Relaxed structures: Pnna GeAsSe(001) on I41/a ZrGeO4(001)

1 cell of GeAsSe(001) on 2 of ZrGeO4(001), with [100] along [100]; the film is strained by −4.4% and −4.4% in the plane and +4.4% along its normal. The learned potential PET-MAD placed the film on the substrate, for up to three pairs of terminations. DFT then relaxed up to 6 Å on each side of the interface, with the rest of the substrate held and the rest of the film rigid, and the same atoms of each slab alone.

The interface (16 As, 30 Ge, 56 O, 16 Se and 14 Zr atoms), relaxed in r2SCAN+rVV10:
132
Lattice="4.8685 0 0 0 9.7371 0 0 0 56" pbc="T T F"
O 1.043 1.234 7.086
O 3.822 3.633 7.086
O 1.043 6.102 7.086
O 3.822 8.502 7.086
Ge 0 4.867 7.82
Ge 0 9.735 7.82
Zr 2.433 2.433 8.047
Zr 2.433 7.302 8.047
O 3.622 0.885 8.758
O 1.246 3.982 8.758
O 3.622 5.753 8.758
O 1.246 8.851 8.758
O 1.318 1.591 9.788
O 3.55 3.276 9.788
O 1.318 6.46 9.788
O 3.55 8.145 9.788
Ge 0 2.434 10.612
Zr 2.434 4.867 10.603
Ge 0 7.303 10.612
Zr 2.434 9.736 10.603
O 4.026 1.128 11.463
O 0.843 3.741 11.463
O 4.026 5.996 11.463
O 0.843 8.61 11.463
O 1.594 1.137 12.385
O 3.275 3.732 12.385
O 1.594 6.006 12.385
O 3.275 8.6 12.385
Zr 0 0 13.253
Ge 2.434 2.434 13.253
Zr 0 4.869 13.253
Ge 2.434 7.303 13.253
O 3.732 1.594 14.121
O 1.137 3.275 14.121
O 3.732 6.463 14.121
O 1.137 8.143 14.121
O 1.137 0.84 15.023
O 3.732 4.028 15.023
O 1.137 5.709 15.023
O 3.732 8.897 15.023
Ge 2.434 0 15.891
Zr 0 2.434 15.891
Ge 2.434 4.869 15.891
Zr 0 7.303 15.891
O 3.275 1.297 16.759
O 1.594 3.571 16.759
O 3.275 6.166 16.759
O 1.594 8.44 16.759
O 0.84 1.297 17.662
O 4.028 3.571 17.662
O 0.84 6.166 17.662
O 4.028 8.44 17.662
Ge 0 0 18.53
Zr 2.434 2.434 18.53
Ge 0 4.869 18.53
Zr 2.434 7.303 18.53
O 3.571 0.84 19.398
O 1.297 4.028 19.398
O 3.571 5.709 19.398
O 1.297 8.897 19.398
O 1.303 1.592 20.316
O 3.565 3.277 20.316
O 1.304 6.462 20.321
O 3.564 8.144 20.321
Zr 2.433 -0.001 21.18
Ge 0 2.434 21.172
Zr 2.435 4.87 21.18
Ge 0 7.303 21.177
O 4.022 1.12 22.002
O 0.846 3.749 22.002
O 4.026 5.985 22.002
O 0.842 8.621 22.002
O 1.55 1.178 23.004
O 3.318 3.692 23.004
O 1.547 6.058 23.027
O 3.321 8.549 23.027
Zr 4.867 4.874 23.755
Zr 0.001 9.733 23.755
Ge 2.434 2.435 23.917
Ge 2.434 7.304 23.967
O 3.67 1.417 24.677
O 1.198 3.454 24.677
O 3.666 6.263 24.69
O 1.202 8.344 24.69
Se 0.925 5.769 26.936
Se 3.942 8.841 26.936
As 1.549 1.583 27.151
As 3.317 3.289 27.151
Ge 4.868 7.305 28.416
Ge 2.589 0.018 28.637
Ge 2.277 4.855 28.637
Ge 4.867 2.436 28.8
As 3.322 6.46 30.086
As 1.544 8.149 30.086
Se 3.962 0.92 30.327
Se 0.904 3.952 30.327
Se 1.536 0.943 33.094
Se 3.329 3.929 33.092
As 0.874 6.431 33.283
As 3.993 8.177 33.288
Ge 2.437 2.435 34.643
Ge 4.684 4.871 34.784
Ge 0.187 9.736 34.788
Ge 2.435 7.3 34.933
As 4.001 1.565 36.29
As 0.874 3.31 36.29
Se 3.337 5.81 36.484
Se 1.542 8.797 36.482
Se 0.907 5.809 39.27
Se 3.977 8.799 39.272
As 1.57 1.561 39.461
As 3.312 3.31 39.464
Ge 0.002 7.3 40.82
Ge 2.253 4.867 40.97
Ge 2.622 9.736 40.967
Ge 0.005 2.431 41.109
As 3.306 6.436 42.466
As 1.557 8.177 42.47
Se 3.97 0.942 42.661
Se 0.899 3.927 42.659
Se 1.539 0.928 45.477
Se 3.322 3.959 45.474
As 0.874 6.448 45.709
As 3.986 8.18 45.712
Ge 2.432 2.446 47.003
Ge 0.19 0.019 47.183
Ge 4.671 4.874 47.18
Ge 2.429 7.314 47.36
As 3.983 1.584 48.664
As 0.876 3.302 48.66
Se 3.334 5.804 48.886
Se 1.527 8.823 48.889

The strained slab of Pnna GeAsSe(001) alone (16 As, 16 Ge and 16 Se atoms), relaxed in r2SCAN+rVV10:
48
Lattice="4.8685 0 0 0 9.7371 0 0 0 35.84" pbc="T T F"
Se 0.906 5.786 6.92
Se 3.944 8.824 6.92
As 1.541 1.589 7.156
As 3.307 3.284 7.157
Ge 4.859 7.305 8.432
Ge 2.598 0.006 8.623
Ge 2.251 4.867 8.623
Ge 4.859 2.436 8.815
As 3.306 6.455 10.091
As 1.543 8.155 10.091
Se 3.947 0.916 10.329
Se 0.902 3.956 10.33
Se 1.531 0.938 13.137
Se 3.324 3.924 13.134
As 0.868 6.426 13.326
As 3.988 8.171 13.33
Ge 2.432 2.43 14.686
Ge 4.679 4.866 14.826
Ge 0.182 9.73 14.831
Ge 2.43 7.295 14.976
As 3.996 1.559 16.333
As 0.869 3.305 16.333
Se 3.332 5.805 16.527
Se 1.537 8.791 16.525
Se 0.902 5.804 19.313
Se 3.972 8.793 19.315
As 1.565 1.556 19.504
As 3.307 3.305 19.506
Ge 4.866 7.295 20.863
Ge 2.248 4.861 21.013
Ge 2.617 9.73 21.01
Ge 0 2.426 21.152
As 3.301 6.43 22.509
As 1.552 8.172 22.512
Se 3.965 0.937 22.704
Se 0.894 3.922 22.702
Se 1.534 0.923 25.52
Se 3.317 3.954 25.517
As 0.869 6.442 25.752
As 3.981 8.174 25.755
Ge 2.427 2.441 27.046
Ge 0.185 0.013 27.226
Ge 4.666 4.869 27.223
Ge 2.424 7.309 27.403
As 3.978 1.579 28.707
As 0.871 3.297 28.703
Se 3.329 5.799 28.929
Se 1.522 8.818 28.932
